Relaxed surfaces of TaAl2 (I41/amd)

Miller indices refer to the conventional cell with roughly a = 3.9 Å, c = 25.2 Å. A slab's termination, or an adsorbate's site, needn't be the most stable one. Unless it was free, the lattice is the bulk crystal's, which may come from another functional.

A (114) slab (40 Al and 20 Ta atoms), relaxed in r2SCAN:
60
Lattice="5.566 0 0 2.783 13.5399 0 0 0 27.3097" pbc="T T F"
Al 6.884 8.09 7.471
Al 2.713 5.584 7.777
Al 5.502 5.574 7.791
Ta 4.054 7.921 7.759
Al 4.15 3.115 8.183
Al 5.589 0.813 8.617
Ta 1.397 3.306 8.615
Ta 2.803 0.723 8.95
Al 4.182 11.844 8.935
Al 6.973 11.87 8.96
Al 5.582 9.383 9.472
Ta 2.789 9.501 9.656
Ta 6.891 6.822 10.066
Al 4.14 6.977 10.172
Al 2.784 4.51 10.49
Al 5.554 4.496 10.486
Al 1.382 1.96 10.936
Ta 4.182 2.132 10.94
Ta 2.82 13.043 11.259
Al 5.586 13.174 11.37
Al 4.194 10.705 11.658
Al 6.98 10.731 11.665
Al 2.79 8.177 12.145
Ta 5.589 8.395 12.214
Ta 4.171 5.612 12.533
Al 1.391 5.875 12.657
Al 2.774 3.297 13.041
Al 5.543 3.324 13.063
Al 4.172 0.804 13.43
Ta 1.38 1.018 13.556
Ta 5.578 11.855 13.753
Al 2.785 12.07 13.879
Al 6.98 9.55 14.246
Al 4.183 9.577 14.269
Al 5.566 6.998 14.653
Ta 2.787 7.262 14.776
Ta 1.369 4.479 15.096
Al 4.168 4.697 15.164
Al 5.544 2.143 15.644
Al 2.763 2.169 15.651
Al 4.155 13.239 15.94
Ta 6.921 13.371 16.05
Ta 2.776 10.741 16.37
Al 5.576 10.913 16.373
Al 4.173 8.364 16.819
Al 6.969 8.377 16.824
Al 2.818 5.897 17.138
Ta 5.633 6.052 17.244
Ta 4.169 3.373 17.654
Al 1.375 3.49 17.838
Al 5.55 1.003 18.35
Al 2.776 1.03 18.375
Ta 4.155 12.151 18.36
Ta 5.561 9.568 18.695
Al 6.935 12.06 18.692
Al 2.808 9.759 19.127
Al 4.244 7.29 19.532
Al 7.021 7.3 19.519
Ta 2.904 4.952 19.551
Al 5.639 4.783 19.839
